Relaxed point defects in Be2GeSiN4 (I-4)

Each is one defect in a periodic cell, named by the atoms that it adds and removes. Nearby atoms may have rearranged, and its site needn't be the most stable one. Unless it was free, the lattice is the bulk crystal's, which may come from another functional.

One Ge vacancy (Be24Ge11N48Si12, charge +3, atomic moments summing to 0.7 μB), loosely relaxed in HSE06:
95
Lattice="-6.1724 -6.1724 -4.1333 6.1724 -6.1724 -4.1333 4.1149 -4.1149 8.2666" pbc="T T T"
N -1 -11.327 -7.206
Be -0.07 -10.302 -6.179
N -1.111 -9.271 -5.195
N 2.986 -9.316 -5.169
N 0.923 -11.539 -5.045
Be 2.03 -10.344 -4.079
Ge -0.026 -8.187 -4.135
Ge 4.106 -8.233 -4.118
Be -2.084 -6.165 -4.102
N 1.043 -9.307 -3.09
N 3.064 -11.239 -3.049
N 5.182 -9.289 -3.032
N -1.065 -7.133 -3.038
N 3.138 -7.11 -2.986
N -3.12 -5.2 -3.004
N 1.071 -5.193 -3.045
Be 2.054 -12.261 -2.121
Si 4.136 -10.275 -2.054
Be 6.233 -8.266 -2.08
Be -2.069 -8.206 -2.087
Be 2.029 -4.089 -2.082
Be 2.144 -8.139 -2.019
Si -4.142 -6.231 -2.05
Si -0.002 -6.158 -2.05
Si 4.206 -6.106 -2.019
Be -2.087 -4.121 -2.039
Si 0.239 -10.023 -1.826
N 3.091 -13.312 -1.117
N 0.993 -11.311 -1.058
N 5.08 -11.347 -1.058
N -1.02 -9.228 -1.082
N 3.181 -9.18 -1.057
N -3.134 -7.246 -1.073
N 0.985 -7.228 -1.063
N -0.978 -5.107 -1.064
N 0.959 -3.11 -1.078
N 3.168 -5.115 -1.03
N 5.314 -7.077 -0.91
N 6.357 -6.387 -0.204
Be 3.888 -3.898 -0.214
Be -4.098 -8.244 -0.073
Ge 2.033 -14.366 -0.021
Be 4.104 -12.35 0.003
Ge 6.169 -10.299 0.01
Ge -2.058 -6.165 0.002
Ge 2.049 -6.164 0.026
Be -0.008 -4.108 0.004
Ge 2.024 -2.032 -0.019
Ge 2.139 -10.247 0.062
Be 0.013 -8.17 0.064
Be 4.164 -8.196 0.071
N 7.045 -7.083 0.833
N 0.982 -13.295 1.076
N 5.081 -13.348 1.128
N 3.136 -11.372 1.098
N 7.211 -11.38 1.093
N -3.153 -9.176 1.059
N 0.992 -9.2 1.076
N 5.096 -9.205 1.072
N -1.011 -7.251 1.08
N 3.1 -7.257 1.11
N 0.986 -5.09 1.08
N 3.117 -3.147 1.055
N 0.972 -0.988 1.076
Si 6.104 -8.16 1.998
Si 6.156 -12.358 2.091
Si 2.035 -12.312 2.057
Be -0.029 -10.275 2.075
Be 4.128 -10.278 2.099
Be 8.196 -10.268 2.061
Si -2.084 -8.215 2.064
Si 2.021 -8.246 2.106
Be -0.017 -6.173 2.087
Si 2.044 -4.122 2.052
Be 3.868 -6.384 2.303
N 7.118 -9.194 2.993
N 5.162 -7.124 3.047
N 3.033 -5.167 3.044
N 1.071 -11.266 3.065
N 5.211 -11.275 3.087
N -1.115 -9.278 3.056
N 3.02 -9.288 3.084
N 1.058 -7.182 3.086
N 1.09 -3.07 3.057
Be 10.26 -10.276 4.118
Be 6.182 -10.245 4.137
Ge -0.043 -8.238 4.159
Ge 4.102 -8.242 4.169
Be 2.01 -6.194 4.174
Be 6.144 -6.146 4.161
Ge 4.083 -4.119 4.159
N 3.035 -7.149 5.218
N 5.149 -5.187 5.217
Si 4.083 -6.166 6.21
N 3.106 -5.106 7.194

One Ge vacancy (Be24Ge11N48Si12, charge +2), loosely relaxed in HSE06:
95
Lattice="-6.1724 -6.1724 -4.1333 6.1724 -6.1724 -4.1333 4.1149 -4.1149 8.2666" pbc="T T T"
N -0.996 -11.336 -7.193
Be -0.045 -10.324 -6.148
N -1.109 -9.268 -5.195
N 2.995 -9.308 -5.175
N 0.94 -11.492 -5.049
N 0.065 -12.386 -4.185
Be 2.017 -10.352 -4.103
Ge -0.019 -8.189 -4.137
Ge 4.106 -8.231 -4.112
Be -2.089 -6.165 -4.097
N 3.061 -11.247 -3.054
N 1.049 -9.307 -3.09
N 5.18 -9.289 -3.03
N -1.063 -7.134 -3.041
N 3.128 -7.11 -2.99
N -3.124 -5.205 -2.997
N 1.068 -5.19 -3.047
Be 2.035 -12.301 -2.143
Si 4.131 -10.278 -2.061
Be -2.074 -8.208 -2.084
Si -0.002 -6.159 -2.052
Be 2.035 -4.09 -2.08
Be 2.134 -8.151 -2.026
Be 6.211 -8.212 -2.027
Si -4.168 -6.223 -2.022
Si 4.213 -6.13 -1.999
Be -2.089 -4.124 -2.041
Si 0.213 -10.089 -1.88
N 3.102 -13.322 -1.107
N 0.993 -11.332 -1.065
N 5.078 -11.347 -1.061
N -1.01 -9.246 -1.101
N 3.177 -9.185 -1.065
N -3.132 -7.25 -1.079
N 0.985 -7.225 -1.066
N -0.978 -5.108 -1.064
N 0.961 -3.11 -1.077
N 3.163 -5.111 -1.037
N 5.299 -7.094 -0.93
Be 3.91 -3.92 -0.206
Be 8.197 -8.203 -0.05
Ge 2.044 -14.381 -0.012
Be 4.106 -12.351 0.002
Ge 6.169 -10.289 0.006
Ge 2.124 -10.25 0.038
Be 0.018 -8.183 0.048
Ge -2.063 -6.173 -0.001
Ge 2.053 -6.162 0.023
Be -0.011 -4.104 0.011
Ge 2.025 -2.032 -0.01
Be 4.186 -8.172 0.05
N 7.1 -7.111 0.858
N 0.985 -13.298 1.073
N 5.084 -13.345 1.125
N 3.129 -11.368 1.09
N 7.213 -11.377 1.088
N -3.149 -9.18 1.062
N 0.994 -9.202 1.073
N 5.104 -9.196 1.074
N -1.008 -7.259 1.075
N 3.1 -7.257 1.107
N 0.988 -5.09 1.08
N 3.121 -3.153 1.051
N 0.975 -0.986 1.075
Si 6.136 -8.142 1.985
Si 6.16 -12.357 2.085
Si 2.036 -12.315 2.056
Be -0.027 -10.278 2.074
Be 4.131 -10.27 2.088
Be 8.199 -10.266 2.063
Si -2.082 -8.22 2.064
Si 2.025 -8.245 2.101
Be -0.017 -6.175 2.085
Si 2.044 -4.119 2.055
Be 3.893 -6.376 2.277
N 7.12 -9.2 3.002
N 5.166 -7.129 3.046
N 3.037 -5.174 3.038
N 1.072 -11.269 3.064
N 5.212 -11.273 3.08
N -1.11 -9.282 3.057
N 3.018 -9.29 3.082
N 1.057 -7.186 3.084
N 1.092 -3.073 3.054
Be 10.263 -10.279 4.128
Be 6.186 -10.245 4.137
Ge -0.04 -8.241 4.164
Ge 4.104 -8.239 4.159
Be 2.013 -6.194 4.169
Be 6.145 -6.152 4.156
Ge 4.081 -4.115 4.151
N 3.038 -7.148 5.216
N 5.148 -5.187 5.213
Si 4.086 -6.166 6.21
N 3.109 -5.108 7.194

One Ge vacancy (Be24Ge11N48Si12, charge +1, atomic moments summing to 0.5 μB), loosely relaxed in HSE06:
95
Lattice="-6.1724 -6.1724 -4.1333 6.1724 -6.1724 -4.1333 4.1149 -4.1149 8.2666" pbc="T T T"
N -0.998 -11.339 -7.193
Be -0.042 -10.323 -6.145
N -1.098 -9.265 -5.195
N 2.99 -9.308 -5.173
N 0.936 -11.5 -5.059
Be -2.188 -10.131 -4.269
N 0.074 -12.417 -4.215
Be 1.993 -10.341 -4.08
Ge -0.002 -8.208 -4.116
Ge 4.101 -8.231 -4.111
Be -2.078 -6.165 -4.099
N 3.056 -11.243 -3.048
N 1.047 -9.308 -3.048
N 5.177 -9.294 -3.03
N -1.058 -7.129 -3.042
N 3.118 -7.114 -2.995
N -3.117 -5.202 -2.999
N 1.069 -5.188 -3.041
Be 2.008 -12.286 -2.131
Si -0.013 -10.26 -2.051
Si 4.12 -10.274 -2.053
Be -2.05 -8.218 -2.056
Be 2.05 -4.092 -2.069
Be 2.085 -8.196 -2.041
Be 6.212 -8.218 -2.035
Si -4.16 -6.22 -2.021
Si -0.002 -6.158 -2.048
Si 4.208 -6.141 -2.004
Be -2.086 -4.119 -2.038
N 3.101 -13.317 -1.105
N 0.966 -11.325 -1.08
N 5.081 -11.342 -1.06
N -0.982 -9.203 -1.054
N 3.17 -9.185 -1.061
N -3.129 -7.246 -1.077
N 0.982 -7.217 -1.065
N -0.979 -5.104 -1.06
N 0.966 -3.109 -1.073
N 5.304 -7.116 -0.954
N 3.18 -5.11 -1.029
Ge 2.043 -14.374 -0.009
Be -0.011 -12.315 0.007
Be 4.095 -12.339 0.004
Ge -2.072 -10.26 0.016
Ge 2.075 -10.262 -0.001
Ge 6.168 -10.285 0.01
Be -0.002 -8.207 0.022
Be 4.177 -8.179 0.041
Be 8.199 -8.199 -0.044
Ge -2.068 -6.167 0.006
Ge 2.055 -6.165 0.016
Be -0.007 -4.103 0.014
Ge 2.041 -2.04 -0.006
N 7.094 -7.125 0.848
N 0.99 -13.298 1.084
N 5.09 -13.338 1.122
N 3.117 -11.354 1.08
N 7.213 -11.374 1.09
N -3.153 -9.175 1.07
N 0.997 -9.197 1.074
N 5.104 -9.19 1.077
N -1.01 -7.245 1.085
N 3.114 -7.244 1.107
N 0.995 -5.088 1.081
N 3.123 -3.147 1.067
N 0.986 -0.985 1.072
Si 6.14 -8.142 1.992
Si 2.049 -12.311 2.06
Si 6.159 -12.349 2.09
Be -0.018 -10.272 2.071
Be 4.12 -10.271 2.082
Be 8.205 -10.264 2.065
Si -2.082 -8.213 2.066
Si 2.033 -8.239 2.091
Be -0.014 -6.172 2.083
Si 2.05 -4.117 2.062
Be 3.952 -6.31 2.241
N 7.126 -9.203 3.007
N 5.171 -7.132 3.05
N 1.077 -11.269 3.068
N 5.206 -11.272 3.083
N -1.109 -9.276 3.059
N 3.022 -9.281 3.081
N 1.067 -7.178 3.083
N 3.032 -5.165 3.058
N 1.093 -3.072 3.057
Be 10.27 -10.279 4.132
Be 6.184 -10.246 4.139
Ge -0.032 -8.237 4.159
Ge 4.113 -8.233 4.157
Be 2.029 -6.183 4.165
N 3.044 -7.147 5.221
N 5.153 -5.184 5.215
Si 4.094 -6.161 6.21
N 3.113 -5.109 7.199

One Ge vacancy (Be24Ge11N48Si12, charge -3, atomic moments summing to 0.7 μB), loosely relaxed in HSE06:
95
Lattice="-6.1724 -6.1724 -4.1333 6.1724 -6.1724 -4.1333 4.1149 -4.1149 8.2666" pbc="T T T"
Be 0.008 -12.341 -8.252
Be 0.031 -10.346 -6.139
N 1.113 -11.203 -5.283
N -1.092 -9.28 -5.212
N 3.054 -9.266 -5.224
Be 1.974 -10.358 -4.169
Be 2.006 -14.336 -4.097
Ge 0.003 -8.261 -4.13
Ge -4.119 -8.213 -4.118
Ge 4.114 -8.224 -4.135
Be -2.055 -6.172 -4.13
Be 2.065 -6.173 -4.133
N 3.058 -11.26 -3.064
N 5.168 -9.325 -3.072
N -5.178 -7.134 -3.061
N -1.048 -7.147 -3.064
N -3.03 -5.219 -3.076
N 1.052 -5.199 -3.055
N 5.173 -5.199 -3.066
N 1.053 -9.324 -3.05
N 3.059 -7.148 -3.049
Be 1.977 -12.381 -2.148
Si -0.058 -10.365 -2.14
Si 4.106 -10.294 -2.079
Be 2.046 -8.25 -2.076
Be -2.062 -8.229 -2.054
Si -0.002 -6.177 -2.067
Si 4.141 -6.156 -2.053
Be -2.065 -4.123 -2.074
Be 2.069 -4.116 -2.068
Be 6.196 -8.2 -2.04
Si -4.177 -6.124 -2.007
N 5.004 -7.369 -1.168
N 0.958 -11.353 -1.083
N 5.096 -11.33 -1.081
N -0.951 -9.212 -1.063
N 3.136 -9.238 -1.083
N -3.14 -7.226 -1.09
N 0.976 -7.224 -1.073
N -0.97 -5.121 -1.073
N 3.137 -5.113 -1.084
N 0.977 -3.111 -1.077
N 3.18 -13.351 -1.047
Be 4.125 -12.344 -0.005
Ge -2.045 -10.279 -0.02
Ge 2.038 -10.302 -0.025
Ge 6.175 -10.262 0.004
Be -0.007 -8.234 -0.007
Be 4.149 -8.214 0.028
Ge -2.083 -6.179 -0.004
Ge 2.075 -6.171 0
Be 4.169 -4.169 0.043
Be 0.002 -4.117 -0.001
N 5.13 -13.276 1.047
N 1.006 -13.321 1.07
N 3.108 -11.365 1.071
N 7.23 -11.358 1.078
N -3.082 -9.225 1.089
N 1.003 -9.206 1.075
N 5.115 -9.207 1.091
N -1 -7.25 1.08
N 3.108 -7.267 1.072
N 7.315 -7.315 1.12
N 1.009 -5.087 1.074
N 5.007 -5.051 1.122
N 3.093 -3.118 1.082
Si 6.228 -8.167 2.009
Be 4.186 -6.138 2.003
Si 2.063 -12.353 2.065
Si 6.177 -12.342 2.065
Be 0.003 -10.289 2.066
Be 4.127 -10.282 2.062
Be 8.231 -10.268 2.071
Si -2.057 -8.232 2.073
Si 2.06 -8.23 2.064
Be 0 -6.169 2.067
Si 2.066 -4.106 2.076
N 1.085 -11.289 3.051
N 5.197 -11.296 3.064
N -1.067 -9.288 3.062
N 3.036 -9.286 3.054
N 7.128 -9.311 3.08
N 1.086 -7.177 3.057
N 5.21 -7.175 3.057
N 2.997 -5.166 3.09
N 1.082 -3.056 3.053
Ge 4.133 -8.222 4.114
Ge 8.231 -8.239 4.113
Be 2.056 -6.159 4.135
Be 6.176 -6.178 4.108
Ge 0.009 -8.236 4.159
N 3.067 -7.147 5.205
N 5.18 -5.205 5.203
Si 4.121 -6.169 6.194
N 3.155 -5.116 7.192

One Ge vacancy (Be24Ge11N48Si12, charge -4), loosely relaxed in HSE06:
95
Lattice="-6.1724 -6.1724 -4.1333 6.1724 -6.1724 -4.1333 4.1149 -4.1149 8.2666" pbc="T T T"
Be 0.002 -12.337 -8.241
Be 0.027 -10.364 -6.134
N 1.142 -11.174 -5.28
N -1.095 -9.285 -5.212
N 3.065 -9.256 -5.222
Be 1.99 -10.344 -4.172
Be 2.002 -14.332 -4.098
Ge 0.006 -8.268 -4.134
Ge -4.13 -8.211 -4.112
Ge 4.112 -8.214 -4.109
Be -2.054 -6.174 -4.133
Be 2.063 -6.18 -4.137
N 3.06 -11.262 -3.06
N 5.171 -9.352 -3.095
N -1.048 -7.155 -3.069
N -5.178 -7.124 -3.061
N 3.028 -7.13 -3.073
N -3.024 -5.224 -3.08
N 1.045 -5.199 -3.059
N 5.169 -5.208 -3.06
N 1.164 -13.486 -2.994
N 1.052 -9.321 -3.045
Be 1.985 -12.384 -2.135
Si -0.059 -10.364 -2.138
Si 4.106 -10.282 -2.081
Be -2.062 -8.23 -2.053
Be 2.057 -8.241 -2.083
Si -0.001 -6.183 -2.071
Be -2.067 -4.122 -2.072
Be 2.077 -4.128 -2.066
Be 6.137 -8.158 -2
Si 4.187 -6.23 -2.006
Si -4.187 -6.118 -1.999
N 0.949 -11.357 -1.076
N 5.096 -11.327 -1.082
N 3.114 -9.258 -1.085
N -0.946 -9.204 -1.055
N 5.03 -7.34 -1.143
N -3.14 -7.226 -1.092
N 0.977 -7.222 -1.07
N -0.972 -5.129 -1.08
N 3.14 -5.117 -1.097
N 0.977 -3.111 -1.08
N 3.182 -13.353 -1.038
Be 4.127 -12.341 -0.004
Ge -2.045 -10.279 -0.026
Ge 2.036 -10.306 -0.028
Ge 6.172 -10.252 0.002
Be -0.004 -8.227 -0.002
Be 4.183 -8.179 -0.041
Ge -2.088 -6.178 -0.004
Ge 2.09 -6.167 -0.007
Be 4.165 -4.183 0.036
Be -0.003 -4.122 -0.005
N 5.131 -13.271 1.044
N 1.005 -13.325 1.068
N 3.102 -11.369 1.073
N 7.229 -11.357 1.077
N -3.079 -9.227 1.089
N 1.002 -9.207 1.079
N 5.115 -9.206 1.092
N 3.107 -7.267 1.07
N -1.001 -7.246 1.084
N 1.011 -5.09 1.072
N 5.001 -5.035 1.139
N 3.089 -3.116 1.08
Si 6.23 -8.162 1.999
Be 4.184 -6.14 1.997
Si 2.059 -12.358 2.066
Si 6.18 -12.344 2.067
Be 0.002 -10.289 2.067
Be 4.127 -10.281 2.053
Be 8.228 -10.27 2.075
Si -2.06 -8.23 2.075
Si 2.064 -8.226 2.057
Be 0.002 -6.164 2.068
Si 2.061 -4.103 2.076
N 3.035 -9.287 3.05
N 1.082 -11.293 3.051
N 5.186 -11.298 3.053
N -1.066 -9.284 3.061
N 7.122 -9.311 3.076
N 1.084 -7.18 3.059
N 5.208 -7.176 3.056
N 2.993 -5.167 3.091
N 1.087 -3.056 3.056
Ge 8.233 -8.257 4.121
Ge 4.13 -8.221 4.111
Be 2.052 -6.158 4.137
Be 6.174 -6.182 4.108
Ge 0.009 -8.239 4.167
N 3.067 -7.145 5.204
N 5.176 -5.206 5.204
Si 4.117 -6.167 6.2
N 3.155 -5.113 7.197

One Ge vacancy (Be24Ge11N48Si12, charge -2, atomic moments summing to 1.4 μB), loosely relaxed in HSE06:
95
Lattice="-6.1724 -6.1724 -4.1333 6.1724 -6.1724 -4.1333 4.1149 -4.1149 8.2666" pbc="T T T"
Be 0.004 -12.343 -8.255
Be 0.025 -10.35 -6.136
N 1.107 -11.239 -5.254
N -1.083 -9.287 -5.211
N 3.044 -9.273 -5.218
Be 2.046 -14.368 -4.162
Be 1.984 -10.351 -4.155
Ge 0.005 -8.258 -4.13
Ge -4.114 -8.219 -4.12
Ge 4.11 -8.224 -4.135
Be -2.057 -6.174 -4.132
Be 2.056 -6.172 -4.134
N 3.062 -11.258 -3.057
N 1.056 -9.325 -3.051
N 5.172 -9.321 -3.075
N -5.176 -7.139 -3.067
N -1.049 -7.15 -3.067
N 3.056 -7.137 -3.062
N -3.039 -5.218 -3.075
N 1.053 -5.196 -3.06
N 5.172 -5.199 -3.063
N 1.183 -13.501 -2.98
Be 2.039 -12.32 -2.09
Si -0.043 -10.359 -2.13
Si 4.112 -10.281 -2.076
Be -2.054 -8.235 -2.063
Be 2.046 -8.243 -2.078
Be 6.192 -8.197 -2.051
Si -0.003 -6.177 -2.071
Si 4.14 -6.164 -2.05
Be -2.069 -4.122 -2.072
Be 2.067 -4.116 -2.064
Si -4.175 -6.134 -2.016
N 5.018 -7.357 -1.163
N 3.156 -13.343 -1.066
N 0.973 -11.354 -1.077
N 5.094 -11.328 -1.079
N -0.952 -9.218 -1.068
N 3.135 -9.233 -1.079
N -3.137 -7.231 -1.088
N 0.975 -7.225 -1.077
N -0.973 -5.12 -1.076
N 3.141 -5.116 -1.084
N 0.978 -3.109 -1.078
Ge 2.064 -14.402 -0.001
Be 0.007 -12.341 -0.012
Be 4.123 -12.337 0
Ge -2.05 -10.279 -0.024
Ge 2.044 -10.291 -0.013
Ge 6.176 -10.268 -0.001
Be -0.007 -8.236 -0.013
Be 4.135 -8.205 0.018
Ge -2.078 -6.174 -0.007
Ge 2.072 -6.173 -0.005
Be 4.182 -4.188 0.043
Be 0.001 -4.115 -0.004
N 1.005 -13.318 1.074
N 5.12 -13.29 1.054
N 3.111 -11.365 1.072
N 7.226 -11.358 1.078
N -3.106 -9.202 1.075
N 0.998 -9.206 1.076
N 5.115 -9.198 1.08
N 3.104 -7.266 1.07
N -1.001 -7.247 1.075
N 1.007 -5.088 1.07
N 5.03 -5.079 1.129
N 3.105 -3.128 1.079
Be 4.168 -6.136 2.007
Si 2.066 -12.352 2.072
Si 6.171 -12.347 2.066
Be 0 -10.287 2.067
Be 4.115 -10.287 2.067
Be 8.234 -10.277 2.062
Si -2.052 -8.226 2.067
Si 2.055 -8.227 2.064
Si 6.169 -8.199 2.052
Be 0.002 -6.168 2.064
Si 2.065 -4.108 2.067
N 1.085 -11.29 3.053
N 5.196 -11.29 3.062
N -1.078 -9.283 3.06
N 3.034 -9.285 3.053
N 7.143 -9.281 3.058
N 1.081 -7.176 3.06
N 5.203 -7.173 3.068
N 2.997 -5.166 3.086
N 1.087 -3.05 3.055
Ge 4.116 -8.223 4.127
Be 2.053 -6.16 4.133
Ge 0.005 -8.237 4.156
N 3.06 -7.143 5.207
N 5.172 -5.196 5.202
Si 4.118 -6.168 6.197
N 3.146 -5.11 7.189

One Ge vacancy (Be24Ge11N48Si12, atomic moments summing to 1.3 μB), relaxed in HSE06:
95
Lattice="-6.1724 -6.1724 -4.1333 6.1724 -6.1724 -4.1333 4.1149 -4.1149 8.2666" pbc="T T T"
Be -0.025 -10.295 -6.19
N 1.158 -11.166 -5.292
N -1.09 -9.285 -5.216
N 3.034 -9.288 -5.214
Be 2.043 -10.3 -4.104
Ge -0.003 -8.238 -4.136
Ge 4.116 -8.231 -4.134
Be -2.055 -6.178 -4.137
Be 2.05 -6.174 -4.135
N 3.061 -11.257 -3.056
N 1.057 -9.315 -3.057
N 5.174 -9.323 -3.069
N -5.174 -7.148 -3.058
N -1.055 -7.149 -3.061
N 3.054 -7.145 -3.065
N -3.056 -5.203 -3.059
N 1.056 -5.2 -3.062
N 5.174 -5.198 -3.058
N 1.194 -13.51 -2.97
Be 2.055 -12.323 -2.079
Si 0.01 -10.286 -2.067
Si 4.12 -10.285 -2.067
Be -2.056 -8.231 -2.069
Be 2.059 -8.228 -2.068
Be 6.194 -8.228 -2.063
Si -4.119 -6.186 -2.066
Si 0 -6.175 -2.069
Si 4.117 -6.163 -2.072
Be -2.059 -4.119 -2.068
Be 2.058 -4.115 -2.072
N 5.008 -7.362 -1.173
N 3.152 -13.345 -1.068
N 0.975 -11.345 -1.081
N 5.092 -11.34 -1.074
N -0.971 -9.224 -1.072
N 3.14 -9.23 -1.08
N -3.141 -7.23 -1.079
N 0.977 -7.229 -1.076
N -0.974 -5.12 -1.077
N 3.144 -5.116 -1.082
N 0.974 -3.117 -1.079
Ge 2.059 -14.4 -0.003
Be 4.117 -12.34 -0.001
Ge 2.058 -10.286 -0.002
Ge 6.177 -10.281 -0.001
Be -4.122 -8.218 -0.029
Be 0.002 -8.224 0.001
Be 4.13 -8.219 0.027
Ge -2.062 -6.172 0
Ge 2.066 -6.174 -0.002
Be 0.003 -4.12 -0.005
Be 4.124 -4.126 -0.03
Ge 2.057 -2.059 -0.004
Be 0.001 0.001 0.002
N 0.999 -13.318 1.069
N 5.117 -13.312 1.071
N 3.115 -11.37 1.073
N 7.23 -11.369 1.075
N -3.111 -9.207 1.079
N 0.999 -9.203 1.073
N 5.118 -9.201 1.077
N -1.001 -7.254 1.074
N 3.113 -7.263 1.076
N 1.005 -5.091 1.071
N 3.114 -3.138 1.074
N 4.984 -5.002 1.164
Si 2.054 -12.343 2.061
Si 6.173 -12.344 2.066
Be -0.001 -10.288 2.065
Be 4.115 -10.287 2.067
Be 8.231 -10.287 2.067
Si -2.055 -8.23 2.066
Si 2.056 -8.233 2.067
Si 6.166 -8.226 2.065
Be 0.002 -6.171 2.066
Be 4.121 -6.194 2.055
Si 2.061 -4.118 2.063
N 1.083 -11.287 3.056
N 5.197 -11.291 3.059
N -1.082 -9.289 3.058
N 3.031 -9.289 3.058
N 7.146 -9.29 3.06
N 1.084 -7.174 3.058
N 5.199 -7.171 3.053
N 3.026 -5.172 3.063
N 1.09 -3.06 3.053
Ge 0 -8.232 4.135
Ge 4.114 -8.229 4.131
Be 2.056 -6.174 4.135
Be 6.173 -6.172 4.126
Ge 4.116 -4.116 4.13
N 3.058 -7.146 5.208
N 5.174 -5.2 5.205
Si 4.116 -6.172 6.197
N 3.144 -5.116 7.192

One Ge vacancy (Be24Ge11N48Si12, charge -1, atomic moments summing to 2.1 μB), loosely relaxed in HSE06:
95
Lattice="-6.1724 -6.1724 -4.1333 6.1724 -6.1724 -4.1333 4.1149 -4.1149 8.2666" pbc="T T T"
Be -0.013 -10.312 -6.172
N 1.13 -11.186 -5.265
N -1.091 -9.283 -5.214
N 3.039 -9.281 -5.21
Be 2.034 -14.372 -4.151
Be 2.027 -10.313 -4.119
Ge 0.001 -8.245 -4.133
Ge 4.116 -8.224 -4.122
Be -2.061 -6.177 -4.129
Be 6.172 -6.171 -4.125
N 3.066 -11.254 -3.056
N 1.061 -9.314 -3.051
N 5.176 -9.324 -3.068
N -5.174 -7.146 -3.059
N -1.053 -7.149 -3.062
N 3.061 -7.133 -3.055
N -3.06 -5.211 -3.052
N 1.053 -5.199 -3.061
N 5.172 -5.194 -3.062
N 1.159 -13.474 -3.007
Be 2.034 -12.333 -2.101
Si 0 -10.324 -2.101
Si 4.119 -10.281 -2.067
Be -2.054 -8.236 -2.069
Be 2.063 -8.228 -2.068
Si 0 -6.176 -2.068
Be -2.064 -4.12 -2.065
Be 2.063 -4.117 -2.071
Be 6.187 -8.204 -2.036
Si -4.15 -6.173 -2.036
Si 4.152 -6.174 -2.04
N 3.155 -13.344 -1.07
N 0.975 -11.348 -1.08
N 5.094 -11.339 -1.075
N -0.959 -9.234 -1.083
N 3.139 -9.232 -1.077
N 5.045 -7.33 -1.131
N -3.139 -7.234 -1.086
N 0.977 -7.227 -1.075
N -0.974 -5.12 -1.076
N 3.142 -5.113 -1.087
N 0.973 -3.115 -1.08
Be 4.117 -12.34 -0.001
Ge -2.052 -10.287 -0.017
Ge 2.056 -10.289 -0.007
Ge 6.175 -10.273 0.001
Be 0.002 -8.231 -0.006
Be 4.15 -8.204 0.014
Ge -2.07 -6.175 -0.003
Ge 2.074 -6.173 -0.003
Be 0.003 -4.118 -0.003
Be 4.141 -4.149 -0.018
Ge 2.055 -2.057 0.003
N 1 -13.318 1.068
N 5.117 -13.306 1.069
N 3.112 -11.37 1.075
N 7.228 -11.368 1.075
N -3.107 -9.212 1.073
N 0.999 -9.206 1.075
N 5.113 -9.205 1.084
N -1.001 -7.256 1.072
N 3.109 -7.267 1.077
N 1.005 -5.093 1.071
N 5.017 -5.047 1.126
N 3.113 -3.139 1.072
Si 6.176 -8.195 2.034
Be 4.141 -6.187 2.033
Si 2.055 -12.345 2.064
Si 6.174 -12.346 2.069
Be -0.003 -10.288 2.065
Be 4.118 -10.286 2.067
Be 8.227 -10.279 2.065
Si -2.061 -8.231 2.063
Si 2.055 -8.232 2.067
Be 0.002 -6.172 2.066
Si 2.064 -4.118 2.063
N 1.081 -11.288 3.056
N 5.198 -11.292 3.062
N -1.083 -9.287 3.057
N 3.028 -9.289 3.06
N 7.135 -9.283 3.052
N 1.08 -7.179 3.061
N 5.197 -7.173 3.055
N 3.022 -5.177 3.063
N 1.093 -3.063 3.053
Be 6.173 -10.283 4.132
Ge -0.002 -8.237 4.146
Ge 4.115 -8.226 4.128
Ge 8.23 -8.231 4.122
Be 2.055 -6.173 4.134
Be 6.173 -6.173 4.12
N 3.057 -7.147 5.21
N 5.172 -5.201 5.204
Si 4.114 -6.17 6.199
N 3.143 -5.114 7.191
